Relaxed structures from a DFT study of CH3CH2CHCH2 adsorbed on Ir(211)

They can include metastable forms and reference structures, such as a clean host or a free molecule. Learned potentials proposed many of the starting structures, and made any amorphous part.

A slab (C4H8Ir72), relaxed in rev-vdW-DF2 with the first 36 atoms held:
84
Lattice="10.5678 0 0 -2.1136 10.3543 0 0 0 25" pbc="T T F"
Ir 9.511 0.863 6
Ir 7.397 2.589 6
Ir 5.284 4.314 6
Ir 3.17 6.04 6
Ir 1.057 7.766 6
Ir -1.057 9.492 6
Ir 3.523 0 6.788
Ir 1.409 1.726 6.788
Ir -0.705 3.451 6.788
Ir 7.75 5.177 6.788
Ir 5.636 6.903 6.788
Ir 3.523 8.629 6.788
Ir 5.988 0.863 7.575
Ir 3.875 2.589 7.575
Ir 1.761 4.314 7.575
Ir -0.352 6.04 7.575
Ir 8.102 7.766 7.575
Ir 5.988 9.492 7.575
Ir 0 0 8.363
Ir 8.454 1.726 8.363
Ir 6.341 3.451 8.363
Ir 4.227 5.177 8.363
Ir 2.114 6.903 8.363
Ir 0 8.629 8.363
Ir 2.466 0.863 9.151
Ir 0.352 2.589 9.151
Ir 8.806 4.314 9.151
Ir 6.693 6.04 9.151
Ir 4.579 7.766 9.151
Ir 2.466 9.492 9.151
Ir 7.045 0 9.938
Ir 4.932 1.726 9.938
Ir 2.818 3.451 9.938
Ir 0.705 5.177 9.938
Ir -1.409 6.903 9.938
Ir 7.045 8.629 9.938
Ir 9.496 0.845 10.721
Ir 7.382 2.568 10.717
Ir 5.271 4.293 10.716
Ir 3.155 6.022 10.716
Ir 1.038 7.748 10.721
Ir -1.071 9.472 10.719
Ir 1.391 1.7 11.456
Ir 9.841 3.428 11.454
Ir 7.733 5.151 11.458
Ir 5.615 6.874 11.456
Ir 3.5 8.603 11.456
Ir 1.387 10.331 11.456
Ir 5.987 0.87 12.262
Ir 3.88 2.603 12.27
Ir 1.772 4.328 12.254
Ir -0.335 6.044 12.266
Ir 8.109 7.77 12.255
Ir 5.994 9.498 12.254
Ir 0.004 -0.001 13.147
Ir 8.451 1.727 13.15
Ir 6.342 3.456 13.129
Ir 4.227 5.174 13.133
Ir 2.113 6.904 13.137
Ir -0.001 8.627 13.152
Ir 2.462 0.845 13.782
Ir 0.324 2.567 13.77
Ir 8.797 4.306 13.784
Ir 6.682 6.026 13.776
Ir 4.572 7.754 13.775
Ir 2.455 9.473 13.776
Ir 4.9 1.643 14.513
Ir 2.721 3.36 14.535
Ir 0.663 5.085 14.546
Ir 9.087 6.843 14.501
Ir 6.986 8.553 14.501
Ir 4.877 10.275 14.502
H 5.378 3.018 16.217
H 4.582 5.436 16.224
C 1.732 5.273 16.369
H 2.109 6.306 16.414
C 2.801 4.236 16.464
C 4.174 4.696 16.935
H 2.458 3.348 17.032
H 0.897 5.12 17.077
C 5.171 3.573 17.172
H 6.147 3.951 17.51
H 4.799 2.839 17.902
H 4.026 5.243 17.888

A slab (C4H8Ir72), relaxed in rev-vdW-DF2 with the first 36 atoms held:
84
Lattice="10.5678 0 0 -2.1136 10.3543 0 0 0 25" pbc="T T F"
Ir 9.511 0.863 6
Ir 7.397 2.589 6
Ir 5.284 4.314 6
Ir 3.17 6.04 6
Ir 1.057 7.766 6
Ir -1.057 9.492 6
Ir 3.523 0 6.788
Ir 1.409 1.726 6.788
Ir -0.705 3.451 6.788
Ir 7.75 5.177 6.788
Ir 5.636 6.903 6.788
Ir 3.523 8.629 6.788
Ir 5.988 0.863 7.575
Ir 3.875 2.589 7.575
Ir 1.761 4.314 7.575
Ir -0.352 6.04 7.575
Ir 8.102 7.766 7.575
Ir 5.988 9.492 7.575
Ir 0 0 8.363
Ir 8.454 1.726 8.363
Ir 6.341 3.451 8.363
Ir 4.227 5.177 8.363
Ir 2.114 6.903 8.363
Ir 0 8.629 8.363
Ir 2.466 0.863 9.151
Ir 0.352 2.589 9.151
Ir 8.806 4.314 9.151
Ir 6.693 6.04 9.151
Ir 4.579 7.766 9.151
Ir 2.466 9.492 9.151
Ir 7.045 0 9.938
Ir 4.932 1.726 9.938
Ir 2.818 3.451 9.938
Ir 0.705 5.177 9.938
Ir -1.409 6.903 9.938
Ir 7.045 8.629 9.938
Ir 9.495 0.845 10.717
Ir 7.381 2.57 10.719
Ir 5.269 4.292 10.715
Ir 3.157 6.023 10.715
Ir 1.036 7.748 10.719
Ir -1.075 9.47 10.719
Ir 1.387 1.704 11.456
Ir 9.843 3.43 11.458
Ir 7.734 5.153 11.457
Ir 5.618 6.88 11.453
Ir 3.5 8.604 11.457
Ir 1.387 10.336 11.453
Ir 5.988 0.877 12.258
Ir 3.855 2.616 12.289
Ir 1.765 4.319 12.251
Ir -0.332 6.028 12.297
Ir 8.123 7.76 12.273
Ir 5.996 9.502 12.254
Ir 6.339 3.455 13.147
Ir 4.231 5.192 13.129
Ir 2.118 6.906 13.126
Ir 0.007 8.635 13.144
Ir 0 0.006 13.152
Ir 8.454 1.728 13.154
Ir 2.451 0.833 13.771
Ir 0.332 2.571 13.772
Ir 8.777 4.291 13.772
Ir 6.67 6.031 13.774
Ir 4.571 7.762 13.774
Ir 2.459 9.48 13.776
Ir 4.869 1.643 14.499
Ir 2.811 3.368 14.537
Ir 9.081 6.85 14.511
Ir 6.976 8.565 14.497
Ir 4.869 10.289 14.502
Ir 0.653 5.153 14.581
C 2.027 4.716 16.229
H 2.776 5.494 16.41
H 2.412 3.659 16.472
H -1.268 7.17 16.512
C 0.673 4.961 16.697
H 0.074 4.081 16.969
H 1.072 7.005 17.24
C 0.399 6.186 17.541
C -1.047 6.656 17.499
H 8.8 5.837 17.622
H -1.254 7.438 18.245
H 0.656 5.934 18.589

A slab (C4H8Ir72), relaxed in rev-vdW-DF2 with the first 36 atoms held:
84
Lattice="10.5678 0 0 -2.1136 10.3543 0 0 0 25" pbc="T T F"
Ir 9.511 0.863 6
Ir 7.397 2.589 6
Ir 5.284 4.314 6
Ir 3.17 6.04 6
Ir 1.057 7.766 6
Ir -1.057 9.492 6
Ir 3.523 0 6.788
Ir 1.409 1.726 6.788
Ir -0.705 3.451 6.788
Ir 7.75 5.177 6.788
Ir 5.636 6.903 6.788
Ir 3.523 8.629 6.788
Ir 5.988 0.863 7.575
Ir 3.875 2.589 7.575
Ir 1.761 4.314 7.575
Ir -0.352 6.04 7.575
Ir 8.102 7.766 7.575
Ir 5.988 9.492 7.575
Ir 0 0 8.363
Ir 8.454 1.726 8.363
Ir 6.341 3.451 8.363
Ir 4.227 5.177 8.363
Ir 2.114 6.903 8.363
Ir 0 8.629 8.363
Ir 2.466 0.863 9.151
Ir 0.352 2.589 9.151
Ir 8.806 4.314 9.151
Ir 6.693 6.04 9.151
Ir 4.579 7.766 9.151
Ir 2.466 9.492 9.151
Ir 7.045 0 9.938
Ir 4.932 1.726 9.938
Ir 2.818 3.451 9.938
Ir 0.705 5.177 9.938
Ir -1.409 6.903 9.938
Ir 7.045 8.629 9.938
Ir 9.497 0.844 10.717
Ir 7.38 2.567 10.719
Ir 5.271 4.291 10.719
Ir 3.156 6.024 10.715
Ir 1.038 7.746 10.715
Ir -1.072 9.471 10.719
Ir 1.392 1.702 11.458
Ir 9.846 3.426 11.456
Ir 7.736 5.152 11.453
Ir 5.616 6.875 11.457
Ir 3.503 8.606 11.453
Ir 1.389 10.334 11.457
Ir 5.978 0.882 12.273
Ir 3.859 2.606 12.297
Ir 1.765 4.319 12.251
Ir -0.321 6.026 12.289
Ir 8.117 7.768 12.258
Ir 5.997 9.501 12.255
Ir 6.346 3.46 13.144
Ir 4.229 5.182 13.126
Ir 2.127 6.909 13.128
Ir 0.004 8.627 13.147
Ir 0.002 0 13.153
Ir 8.46 1.727 13.152
Ir 2.449 0.829 13.772
Ir 0.339 2.565 13.772
Ir 8.78 4.294 13.771
Ir 6.683 6.032 13.776
Ir 4.577 7.757 13.774
Ir 2.462 9.467 13.774
Ir 4.895 1.64 14.511
Ir 0.624 5.154 14.536
Ir 9.09 6.825 14.499
Ir 6.994 8.555 14.502
Ir 4.883 10.274 14.497
Ir 2.805 3.396 14.58
C 2.102 4.657 16.229
H 2.713 5.547 16.407
H 5.179 1.934 16.5
H 0.991 4.819 16.475
C 2.62 3.381 16.697
H 1.882 2.616 16.973
H 4.542 4.19 17.227
C 4.635 2.046 17.49
C 3.879 3.364 17.534
H 3.982 1.173 17.617
H 5.447 2.003 18.23
H 3.586 3.567 18.583

A slab (C4H8Ir72), relaxed in rev-vdW-DF2 with the first 36 atoms held:
84
Lattice="10.5678 0 0 -2.1136 10.3543 0 0 0 25" pbc="T T F"
Ir 9.511 0.863 6
Ir 7.397 2.589 6
Ir 5.284 4.314 6
Ir 3.17 6.04 6
Ir 1.057 7.766 6
Ir -1.057 9.492 6
Ir 3.523 0 6.788
Ir 1.409 1.726 6.788
Ir -0.705 3.451 6.788
Ir 7.75 5.177 6.788
Ir 5.636 6.903 6.788
Ir 3.523 8.629 6.788
Ir 5.988 0.863 7.575
Ir 3.875 2.589 7.575
Ir 1.761 4.314 7.575
Ir -0.352 6.04 7.575
Ir 8.102 7.766 7.575
Ir 5.988 9.492 7.575
Ir 0 0 8.363
Ir 8.454 1.726 8.363
Ir 6.341 3.451 8.363
Ir 4.227 5.177 8.363
Ir 2.114 6.903 8.363
Ir 0 8.629 8.363
Ir 2.466 0.863 9.151
Ir 0.352 2.589 9.151
Ir 8.806 4.314 9.151
Ir 6.693 6.04 9.151
Ir 4.579 7.766 9.151
Ir 2.466 9.492 9.151
Ir 7.045 0 9.938
Ir 4.932 1.726 9.938
Ir 2.818 3.451 9.938
Ir 0.705 5.177 9.938
Ir -1.409 6.903 9.938
Ir 7.045 8.629 9.938
Ir 9.496 0.844 10.716
Ir 7.38 2.57 10.719
Ir 5.268 4.292 10.714
Ir 3.157 6.022 10.716
Ir 1.037 7.748 10.721
Ir -1.073 9.47 10.718
Ir 1.389 1.702 11.455
Ir 9.841 3.429 11.46
Ir 7.733 5.152 11.456
Ir 5.617 6.88 11.453
Ir 3.5 8.605 11.456
Ir 1.387 10.334 11.453
Ir 5.987 0.877 12.26
Ir 3.855 2.615 12.29
Ir 1.763 4.32 12.256
Ir -0.325 6.029 12.291
Ir 8.118 7.764 12.262
Ir 5.992 9.504 12.254
Ir 8.454 1.725 13.147
Ir 6.335 3.454 13.143
Ir 4.23 5.193 13.129
Ir 2.12 6.907 13.124
Ir -0.001 0.002 13.152
Ir 0.004 8.629 13.15
Ir 2.449 0.833 13.772
Ir 0.338 2.562 13.766
Ir 8.773 4.301 13.772
Ir 6.673 6.033 13.775
Ir 4.576 7.762 13.776
Ir 2.46 9.48 13.777
Ir 4.87 1.643 14.501
Ir 2.817 3.374 14.539
Ir 9.073 6.842 14.5
Ir 6.989 8.561 14.5
Ir 4.87 10.289 14.504
Ir 0.64 5.132 14.577
H 8.508 3.74 16.191
C 1.969 4.713 16.244
H 2.47 3.691 16.454
H 2.644 5.547 16.456
H 0.17 2.662 16.601
C 0.589 4.77 16.69
C -0.135 3.544 17.197
C 8.915 3.663 17.219
H 0.313 5.697 17.21
H 8.453 2.779 17.682
H 8.586 4.559 17.767
H 0.225 3.36 18.229

A slab (C4H8Ir72), relaxed in rev-vdW-DF2 with the first 36 atoms held:
84
Lattice="10.5678 0 0 -2.1136 10.3543 0 0 0 25" pbc="T T F"
Ir 9.511 0.863 6
Ir 7.397 2.589 6
Ir 5.284 4.314 6
Ir 3.17 6.04 6
Ir 1.057 7.766 6
Ir -1.057 9.492 6
Ir 3.523 0 6.788
Ir 1.409 1.726 6.788
Ir -0.705 3.451 6.788
Ir 7.75 5.177 6.788
Ir 5.636 6.903 6.788
Ir 3.523 8.629 6.788
Ir 5.988 0.863 7.575
Ir 3.875 2.589 7.575
Ir 1.761 4.314 7.575
Ir -0.352 6.04 7.575
Ir 8.102 7.766 7.575
Ir 5.988 9.492 7.575
Ir 0 0 8.363
Ir 8.454 1.726 8.363
Ir 6.341 3.451 8.363
Ir 4.227 5.177 8.363
Ir 2.114 6.903 8.363
Ir 0 8.629 8.363
Ir 2.466 0.863 9.151
Ir 0.352 2.589 9.151
Ir 8.806 4.314 9.151
Ir 6.693 6.04 9.151
Ir 4.579 7.766 9.151
Ir 2.466 9.492 9.151
Ir 7.045 0 9.938
Ir 4.932 1.726 9.938
Ir 2.818 3.451 9.938
Ir 0.705 5.177 9.938
Ir -1.409 6.903 9.938
Ir 7.045 8.629 9.938
Ir 9.497 0.841 10.721
Ir 7.383 2.571 10.715
Ir 5.265 4.298 10.718
Ir 3.154 6.02 10.719
Ir 1.042 7.747 10.722
Ir -1.073 9.474 10.719
Ir 1.389 1.7 11.457
Ir 9.842 3.423 11.457
Ir 7.727 5.153 11.454
Ir 5.614 6.883 11.458
Ir 3.504 8.602 11.454
Ir 1.386 10.332 11.454
Ir 6.003 0.874 12.247
Ir 3.885 2.596 12.271
Ir 1.77 4.311 12.269
Ir -0.345 6.046 12.255
Ir 8.104 7.774 12.255
Ir 5.988 9.509 12.268
Ir 8.454 1.724 13.141
Ir 6.341 3.455 13.124
Ir 4.23 5.182 13.141
Ir 2.115 6.9 13.149
Ir -0.001 8.631 13.148
Ir 8.451 10.353 13.152
Ir 2.448 0.849 13.78
Ir 0.331 2.574 13.777
Ir 8.792 4.306 13.775
Ir 6.682 6.023 13.775
Ir 4.572 7.757 13.785
Ir 2.447 9.464 13.769
Ir 4.875 1.623 14.516
Ir 2.747 3.402 14.511
Ir 0.632 5.11 14.503
Ir 9.095 6.831 14.501
Ir 6.998 8.544 14.501
Ir 4.84 10.292 14.554
H 6.187 3.073 16.277
C 6.852 1.013 16.39
C 5.777 2.054 16.377
H 7.869 1.421 16.505
H 3.039 3.062 16.592
H 6.659 0.197 17.107
H 4.222 4.108 17.446
H 4.204 1.007 17.451
C 4.727 1.979 17.482
C 3.727 3.128 17.485
H 5.273 1.998 18.447
H 3.059 3.096 18.357
